Relaxed structures: amorphous W57Zr25Si18

A learned potential made each cell by melting and quenching, and DFT then relaxed it at 0 K.

A cell of the glass, with its volume free (18 Si, 57 W and 25 Zr atoms), relaxed in r2SCAN:
100
Lattice="12.0242 0 0 0 12.0242 0 0 0 12.0242" pbc="T T T"
W 2.301 0.263 0.073
Si 11.972 1.104 0.182
Si 9.913 9.674 0.185
W 7.13 6.547 0.383
W 6.857 0.475 0.479
Si 1.795 9.733 0.493
W 8.944 4.635 0.636
Zr 4.38 9.782 0.662
W 1.457 5.889 0.847
W 11.85 8.067 0.803
Si 8.75 2.024 1.272
Zr 11.815 3.633 1.469
Zr 4.386 6.14 1.515
Zr 11.762 10.871 1.836
Zr 6.316 3.439 1.931
W 3.142 3.469 1.864
W 8.918 11.183 1.908
W 8.873 8.092 1.96
W 10.654 6.152 2.12
Zr 4.576 0.67 2.204
Si 6.53 10.729 2.225
Si 6.195 8.202 2.251
W 1.509 1.431 2.47
W 10.63 1.307 2.722
W 2.479 11.006 2.678
Zr 1.748 8.208 2.873
W 7.568 6.178 3.126
W 9.079 3.792 3.151
W 1.641 5.047 3.237
Zr 7.493 0.993 3.627
W 10.786 8.813 3.614
W 4.73 9.855 3.726
Si 4.179 4.756 3.966
Si 0.042 6.627 4.249
Zr 7.697 9.449 4.336
Si 9.913 11.336 4.282
W 11.426 3.933 4.371
W 4.845 2.344 4.474
W 5.372 7.019 4.475
W 0.5 10.829 4.597
Si 0.317 1.491 4.709
W 7.052 4.145 4.72
W 9.609 6.632 4.873
W 3.083 0.386 4.97
W 2.256 3.262 5.13
W 9.699 1.958 5.231
W 2.657 9.592 5.385
W 5.69 11.676 5.534
Zr 2.627 6.48 5.881
W 0.363 8.252 6.112
W 7.347 7.022 6.174
W 4.981 8.828 6.249
W 7 2.074 6.307
Zr 9.941 9.466 6.349
W 8.323 11.873 6.297
W 11.992 5.364 6.429
W 11.224 0.124 6.584
Zr 9.162 4.405 6.729
Zr 4.901 4.623 6.69
Si 1.648 1.44 6.932
Si 11.482 2.743 6.876
W 4.278 1.748 6.998
W 1.646 11.049 7.283
W 1.838 3.782 7.707
Zr 7.266 9.522 7.736
W 4.253 11.085 7.654
W 2.64 8.529 8.056
Si 7.09 5.531 8.182
Zr 9.908 6.979 8.175
W 5.075 7.202 8.31
Si 9.714 11.349 8.443
Zr 9.329 1.979 8.504
W 11.861 9.69 8.503
W 0.797 6.531 8.561
Si 3.12 5.764 8.689
Zr 6.459 2.985 8.758
W 11.293 4.19 8.893
Zr 6.942 0.057 9.042
Si 3.849 3.365 9.097
Zr 0.172 1.016 9.338
W 3 1.025 9.252
W 4.946 9.498 9.56
W 9.372 9.294 9.733
W 7.348 7.414 9.809
W 8.734 4.829 9.968
W 2.431 10.472 10.004
Si 11.594 7.975 10.279
Zr 5.447 5.107 10.498
Zr 1.648 3.724 10.78
Zr 2.399 7.547 10.834
W 4.782 11.804 10.863
W 11.993 10.497 10.971
W 7.694 2.63 11.141
W 10.522 2.906 11.097
W 11.453 5.562 11.126
Zr 9.521 0.15 11.198
Si 5.166 7.635 11.19
W 9.475 7.244 11.487
Zr 4.574 2.382 11.569
Zr 7.247 9.64 11.634

A cell of the glass, with its volume free (18 Si, 57 W and 25 Zr atoms), relaxed in r2SCAN:
100
Lattice="12.0356 0 0 0 12.0356 0 0 0 12.0356" pbc="T T T"
W 10.149 7.208 0.258
W 9.213 2.137 0.505
W 1.062 5.469 0.514
Si 2.056 10.903 0.59
Zr 11.977 0.716 0.7
Zr 11.242 9.875 0.796
Zr 2.765 8.25 0.925
Si 8.98 11.523 0.891
W 6.086 5.111 1.105
Si 7.915 6.886 1.2
Zr 6.532 2.267 1.539
W 10.719 4.927 1.473
Zr 3.325 1.016 1.606
W 6.438 11.256 1.681
W 5.916 8.58 1.856
Si 11.916 7.527 1.954
Zr 0.699 3.109 2.235
Si 4.216 6.395 2.222
Zr 3.655 3.787 2.483
W 8.339 4.387 2.618
W 4.005 10.553 2.633
Zr 8.755 9.154 2.691
Si 10.092 2.264 2.903
Zr 1.381 10.071 3.179
Zr 8.403 0.146 3.412
Zr 1.404 5.985 3.42
W 9.76 6.457 3.43
W 6.808 6.742 3.525
W 5.518 0.765 3.737
Si 6.065 4.175 3.722
Si 10.79 10.95 3.653
W 3.937 8.272 3.868
W 0.242 0.956 4.086
W 11.187 8.537 4.288
W 10.801 4.09 4.369
Zr 6.314 9.962 4.441
W 7.885 2.589 4.495
W 2.81 0.63 4.592
Zr 1.713 3.438 5.095
Zr 4.159 5.716 5.068
W 1.614 8.03 5.285
W 8.629 7.931 5.606
W 3.119 10.3 5.727
W 0.274 10.754 5.728
Zr 7.999 5.105 5.786
W 11.18 6.152 5.786
Si 6.154 7.52 5.783
W 9.189 10.434 5.795
Zr 10.02 1.197 5.921
Zr 5.034 2.672 5.944
W 7.224 0.44 5.993
Si 4.843 11.983 6.214
W 0.527 1.333 6.647
W 1.617 5.855 6.719
W 4.041 8.099 6.831
W 11.048 8.533 6.948
W 6.448 9.98 7.149
Si 7.809 2.682 7.151
W 2.976 1.093 7.482
Zr 11.024 3.941 7.634
Si 1.958 3.424 7.725
W 9.491 6.538 7.956
Zr 1.584 8.644 8.009
W 10.928 11.102 7.982
Si 1.485 11.337 8.192
Si 8.345 11.633 8.161
Si 5.869 3.776 8.273
W 6.548 7.217 8.3
Zr 3.748 5.612 8.369
Si 11.976 6.439 8.427
W 8.767 9.122 8.392
W 3.983 10.486 8.437
Zr 5.786 0.776 8.714
W 8.22 4.565 8.968
Zr 0.582 1.697 9.469
Zr 9.419 1.902 9.539
W 3.755 2.915 9.589
W 6.671 9.774 9.704
W 1.265 4.546 9.837
W 4.086 8.115 9.754
Zr 11.018 8.55 9.928
W 5.873 5.34 10.281
W 10.646 5.488 10.336
W 2.813 0.362 10.377
W 8.233 7.09 10.367
W 0.118 11.125 10.406
W 1.475 7.031 10.469
W 2.136 9.662 10.463
W 9.617 11.248 10.482
W 6.766 2.836 10.661
W 7.309 0.145 11.111
Si 5.004 1.121 11.397
W 11.318 3.287 11.527
W 3.507 5.624 11.542
W 5.772 7.603 11.567
Zr 4.749 10.472 11.626
W 2.14 2.908 11.759
W 8.484 4.529 11.771
W 8.013 9.348 11.894
Si 4.624 3.423 11.976

A cell of the glass, with its volume free (18 Si, 57 W and 25 Zr atoms), relaxed in r2SCAN:
100
Lattice="12.0392 0 0 0 12.0392 0 0 0 12.0392" pbc="T T T"
W 7.233 0.345 0.047
Si 0.544 1.388 0.138
Zr 7.171 3.119 0.398
Si 0.563 9.625 0.367
Si 9.908 3.368 0.492
W 1.226 7.183 0.471
Zr 2.018 4.347 0.66
W 5.4 8.475 0.737
W 4.678 11.011 0.881
W 9.287 11.02 1.054
W 11.405 5.526 1.157
Zr 6.615 5.885 1.698
W 7.979 8.609 1.732
W 4.521 3.651 1.754
Si 9.405 6.681 1.845
Zr 2.655 1.28 1.972
W 3.567 6.858 1.951
Zr 11.83 11.68 2.146
Zr 2.497 9.574 2.21
W 5.735 1.217 2.316
W 6.754 10.843 2.345
W 8.758 1.252 2.42
Zr 11.706 2.938 2.458
W 8.892 4.295 2.517
Zr 11.347 8.464 2.809
W 1.282 5.948 3.157
Si 2.263 3.658 3.461
W 6.72 3.37 3.552
Zr 5.864 8.177 3.689
W 4.516 5.382 3.815
W 10.689 5.715 3.885
W 8.733 10.138 3.93
Si 8.741 7.52 3.99
Zr 4.091 11.339 4.161
W 1.016 1.371 4.394
W 7.322 0.666 4.62
Zr 4.288 2.271 4.657
Zr 2.925 7.868 4.726
W 10.258 12.001 4.932
Zr 9.509 3.042 5.048
W 7.418 5.548 4.971
Si 6.424 10.403 5.119
Zr 0.931 10.628 5.134
W 0.101 4.025 5.446
W 10.36 8.954 5.546
W 0.478 6.997 5.579
Si 5.352 4.467 5.91
W 7.627 8.264 6.095
Zr 2.647 4.898 6.187
W 6.743 2.527 6.271
W 5.161 6.864 6.424
W 4.487 9.321 6.421
Zr 9.847 6.099 6.54
W 11.704 1.314 6.618
W 2.368 1.49 6.622
W 8.408 10.787 6.689
Si 1.85 8.972 7.095
Zr 5.508 0.065 7.183
W 8.803 1.26 7.278
Si 11.548 8.109 7.546
Si 4.438 2.706 7.554
Si 0.947 3.329 7.74
W 7.981 4.076 7.696
Zr 11.048 10.841 7.764
W 10.532 3.456 7.863
W 1.822 11.373 8.04
W 7.33 6.614 8.093
W 6.543 9.533 8.145
W 0.222 5.726 8.228
W 3.094 7.038 8.238
W 4.997 5.082 8.436
Zr 9.251 8.439 8.919
W 3.642 9.714 8.925
W 3.656 0.976 9.249
Si 10.467 1.155 9.177
Si 9.616 5.423 9.167
W 6.449 2.154 9.332
W 2.652 4.054 9.319
W 0.835 1.294 9.364
Zr 8.412 11.564 9.579
W 5.497 7.894 9.755
Zr 0.76 8.787 9.797
W 8.874 2.909 10.085
W 6.992 5.099 10.206
W 5.377 11.237 10.186
Si 1.713 6.152 10.274
Zr 11.788 3.737 10.531
Si 11.358 6.525 10.667
W 11.428 11.223 10.717
W 4.768 3.568 10.803
Si 2.484 2.214 11.097
Zr 4.187 6.071 11.319
Zr 2.317 11.409 11.326
Si 7.43 7.35 11.398
W 3.208 8.678 11.356
W 7.198 9.83 11.399
W 9.159 5.492 11.624
W 10.117 1.086 11.842
W 4.731 1.314 11.867
Zr 10.137 8.567 11.859

A cell of the glass, with its volume free (18 Si, 57 W and 25 Zr atoms), relaxed in r2SCAN:
100
Lattice="12.0385 0 0 0 12.0385 0 0 0 12.0385" pbc="T T T"
W 9.93 4.464 0.147
W 7.314 3.744 0.289
Si 9.593 9.743 0.324
Zr 4.566 2.727 0.437
W 5.583 5.584 0.467
W 3.558 7.35 0.639
Zr 6.759 8.209 0.747
W 0.028 10.919 0.724
W 9.663 7.332 0.774
W 0.887 7.995 0.877
Zr 11.565 1.825 1.013
W 1.152 4.912 1.128
W 2.535 10.086 1.077
W 6.822 1.199 1.222
W 2.192 0.773 1.623
W 9.219 12.001 1.799
Si 3.613 5.093 1.96
W 4.571 11.97 2.044
W 7.981 5.855 2.198
Si 8.661 8.946 2.422
W 11.3 6.049 2.55
W 6.802 10.554 2.504
Zr 8.886 3.042 2.642
Zr 11.304 9.186 2.743
W 2.261 3.187 2.78
W 5.401 6.56 2.92
Zr 5.895 3.503 2.959
W 4.633 9.168 3.01
Si 11.57 11.835 3.014
Si 11.552 3.434 3.105
Zr 2.306 7.314 3.257
Zr 2.048 10.776 3.597
W 7.046 0.673 4.017
W 9.512 7.217 4.018
W 3.905 1.589 4.107
W 9.172 10.719 4.126
W 1.034 1.439 4.279
W 7.122 8.193 4.323
W 10.213 1.405 4.378
W 0.963 4.891 4.499
W 4.032 4.857 4.543
Si 4.59 11.304 4.553
W 10.127 4.725 4.911
Zr 7.125 5.367 5.327
Si 4.866 7.187 5.295
Zr 11.998 7.628 5.445
W 7.95 2.594 5.551
W 6.548 10.337 5.6
Si 11.793 2.963 5.739
Si 5.428 3.094 5.729
Zr 11.613 11.173 5.716
Zr 3.08 9.271 5.852
W 2.568 0.054 6.082
W 2.509 6.305 6.101
Zr 2.603 3.214 6.312
W 8.57 0.1 6.373
W 9.071 9.524 6.451
W 9.331 6.987 6.779
Zr 5.517 0.612 6.975
W 6.568 8.108 7.205
W 9.949 2.22 7.267
Si 9.098 4.546 7.282
Zr 0.066 5.082 7.31
W 5.037 5.223 7.367
Si 4.094 7.539 7.648
Zr 0.62 1.426 7.783
Si 11.167 8.766 7.84
W 6.872 3.202 7.92
W 1.174 10.554 8.086
W 1.691 7.996 8.247
W 7.225 10.613 8.306
W 10.569 11.341 8.412
Si 2.998 0.305 8.543
W 7.476 6.01 8.521
Zr 4.372 9.997 8.635
W 2.828 5.405 8.673
W 8.228 0.899 9.035
Zr 3.611 2.748 9.411
Zr 10.447 6.333 9.424
Zr 8.954 8.868 9.548
Si 10.638 1.747 9.75
W 8.705 3.771 9.878
W 5.749 4.565 10.02
Si 6.408 8.76 10.015
W 4.471 7.153 10.114
Zr 0.265 3.876 10.293
Si 6.436 2.036 10.467
Zr 11.72 9.116 10.496
Zr 0.942 0.205 10.601
W 1.572 6.739 10.618
W 2.375 9.383 10.687
W 10.158 11.649 10.996
Zr 4.16 0.114 11.1
W 7.884 6.184 11.127
Zr 7.23 11.254 11.291
W 3.126 4.839 11.364
W 8.886 1.772 11.788
Si 11.58 6.198 11.818
Si 1.938 2.546 11.861
W 4.791 9.752 11.956

A cell of the glass, with its volume free (18 Si, 57 W and 25 Zr atoms), relaxed in r2SCAN:
100
Lattice="12.0185 0 0 0 12.0185 0 0 0 12.0185" pbc="T T T"
W 5.335 6.498 0.33
Zr 8.255 0.095 0.546
W 9.846 4.95 0.515
Zr 3.666 1.795 0.75
Zr 0.946 11.445 0.787
Zr 0.344 2.775 0.927
Zr 2.978 4.579 1.077
Zr 3.81 8.96 1.089
W 7.96 9.293 1.146
Si 10.698 0.607 1.378
W 7.823 6.781 1.447
W 10.609 7.646 1.481
Zr 7.132 3.865 1.583
W 1.601 6.936 1.668
Si 0.693 9.184 2.132
Si 5.918 10.616 2.175
W 11.797 5.227 2.402
Si 4.234 6.528 2.635
Zr 3.331 11.646 2.593
W 6.384 1.117 2.685
W 10.405 10.341 2.702
Si 8.93 0.47 3.123
W 0.564 0.761 3.147
W 6.05 8.281 3.054
W 4.8 3.915 3.222
Zr 9.857 2.839 3.391
W 9.469 5.577 3.392
W 2.844 2.289 3.564
W 8.856 8.128 3.589
W 2.689 8.416 3.655
Si 0.539 3.241 3.758
Zr 2.313 5.239 4.004
Zr 6.927 5.82 4.189
Zr 11.824 7.582 4.214
W 0.714 10.516 4.316
Zr 7.621 10.634 4.255
Si 6.895 3.069 4.419
Zr 4.53 10.099 4.817
W 4.981 1.349 4.881
W 4.486 7.113 5.156
W 10.416 11.916 5.162
W 2.53 0.003 5.522
W 0.412 1.474 5.673
W 10.078 9.318 5.716
Zr 11.463 4.774 5.834
W 7.056 8.517 5.802
Zr 7.977 1.037 5.882
W 9.296 6.664 5.927
Zr 4.997 4.526 6.114
Si 10.166 2.433 6.183
W 2.104 8.914 6.196
W 8.2 4.194 6.332
W 2.253 6.368 6.563
Zr 2.36 3.418 6.842
W 0.315 10.629 7.044
Zr 5.832 11.286 7.063
Si 3.866 1.083 7.221
W 6.06 2.352 7.237
W 11.609 7.516 7.217
W 6.819 6.419 7.315
W 8.598 10.56 7.428
W 4.451 8.334 7.531
W 10.562 0.398 7.874
W 11.872 2.987 8.081
W 3.131 10.74 8.107
W 8.905 8.007 8.222
W 1.523 0.9 8.31
Si 6.652 9.013 8.311
W 9.2 2.763 8.488
W 0.783 5.493 8.626
W 3.789 5.973 8.63
Si 4.431 3.615 8.69
W 1.724 8.419 8.796
W 6.793 4.291 8.948
Zr 9.59 5.417 8.914
W 10.775 9.527 9.102
Zr 7.356 0.876 9.396
Si 5.38 10.808 9.582
Si 11.418 7.234 9.712
Zr 4.324 1.265 9.782
W 0.68 10.976 9.827
Si 9.305 11.316 9.932
W 6.499 7.033 9.962
W 4.355 8.574 10.238
Zr 2.103 3.627 10.252
Si 11.186 3.783 10.47
W 7.594 9.659 10.531
Zr 10.967 1.167 10.631
Si 1.757 1.087 10.911
W 3.139 10.906 10.903
W 8.547 3.055 11.013
W 2.796 6.542 10.988
W 5.168 4.221 11.119
W 9.408 7.587 11.168
Si 7.676 5.377 11.296
Zr 0.762 8.669 11.478
W 0.242 5.732 11.622
Si 6.296 1.89 11.908
W 5.552 11.452 11.945
W 10.415 10.166 11.972

A cell of the glass, with its volume free (18 Si, 57 W and 25 Zr atoms), relaxed in r2SCAN:
100
Lattice="12.0327 0 0 0 12.0327 0 0 0 12.0327" pbc="T T T"
W 9.432 5.946 0.042
Zr 3.733 2.077 0.052
W 4.935 8.584 0.148
W 9.844 0.062 0.341
W 0.485 2.109 0.497
W 9.522 8.715 0.57
Zr 4.729 5.359 0.936
W 0.086 9.725 0.897
Zr 11.212 4.312 1.216
W 7.431 7.053 1.169
W 7.676 3.977 1.414
Zr 7.1 10.336 1.362
Si 7.919 1.304 1.711
W 2.554 8.255 1.661
Zr 2.372 11.858 1.785
Si 11.779 0.151 1.94
W 1.589 5.863 2.011
Si 4.416 10.269 2.029
W 2.569 3.336 2.272
W 11.02 7.345 2.305
Zr 5.301 0.896 2.518
W 10.015 10.447 2.537
W 5.483 8.032 2.617
Zr 10.008 1.986 3.14
Si 4.886 3.702 3.242
W 9.296 5.173 3.167
W 6.566 5.635 3.296
W 0.689 10.176 3.327
W 3.883 6.161 3.586
Zr 8.284 8.368 3.837
W 7.944 11.743 3.808
Zr 1.041 1.694 3.905
W 11.943 4.588 3.985
W 5.769 10.274 4.126
Zr 3.219 9.062 4.284
Zr 7.278 2.85 4.398
Zr 1.088 7.246 4.41
Si 10.943 8.903 4.421
W 3.432 11.76 4.454
W 2.397 4.408 4.838
W 3.905 2.196 5.072
W 10.436 6.511 5.082
W 5.872 7.676 5.335
W 9.794 10.831 5.433
Si 5.843 0.344 5.45
Si 10.977 1.075 5.547
W 7.99 5.76 5.51
W 10.1 3.701 5.747
W 5.356 4.686 5.696
Zr 1.054 11.025 6.028
W 3.554 6.663 6.138
W 7.337 10.171 6.152
Zr 8.333 0.92 6.658
Zr 0.833 2.507 6.888
Si 1.739 8.255 6.861
Zr 4.105 9.978 6.95
Zr 0.694 5.628 6.998
W 5.742 2.189 7.098
Zr 11.044 8.593 7.147
W 3.325 0.865 7.231
W 7.932 3.971 7.313
W 8.233 7.566 7.369
Si 9.948 5.722 7.545
W 3.447 4.074 7.563
W 10.925 11.756 7.752
Si 10.126 2.423 8.043
W 5.756 6.538 7.976
Si 6.335 8.998 8.083
W 8.777 10.039 8.314
Si 1.124 0.357 8.519
Si 5.786 4.12 8.511
W 3.166 7.083 8.687
W 1.601 9.952 8.701
Zr 6.304 11.565 8.862
W 7.537 2.376 9.358
W 0.561 7.468 9.351
Si 3.52 11.568 9.438
W 4.788 1.92 9.548
Si 1.694 5.194 9.483
W 9.163 0.435 9.586
Zr 1.956 2.574 9.693
W 10.049 7.276 9.712
W 4.46 9.113 9.69
Zr 11.074 4.493 9.945
W 11.401 1.594 10.033
Zr 7.638 5.291 10.065
W 4.068 4.565 10.215
Zr 10.986 9.957 10.25
Zr 7.444 8.25 10.443
Si 5.211 6.75 10.508
Si 8.265 10.665 10.98
W 2.102 9.342 11.173
Zr 1.194 11.859 11.229
Si 6.159 3.317 11.427
W 2.762 6.884 11.367
W 6.846 0.797 11.56
W 9.073 2.723 11.619
W 4.602 11.301 11.726
W 1.792 4.382 11.934
W 0.001 7.136 11.903
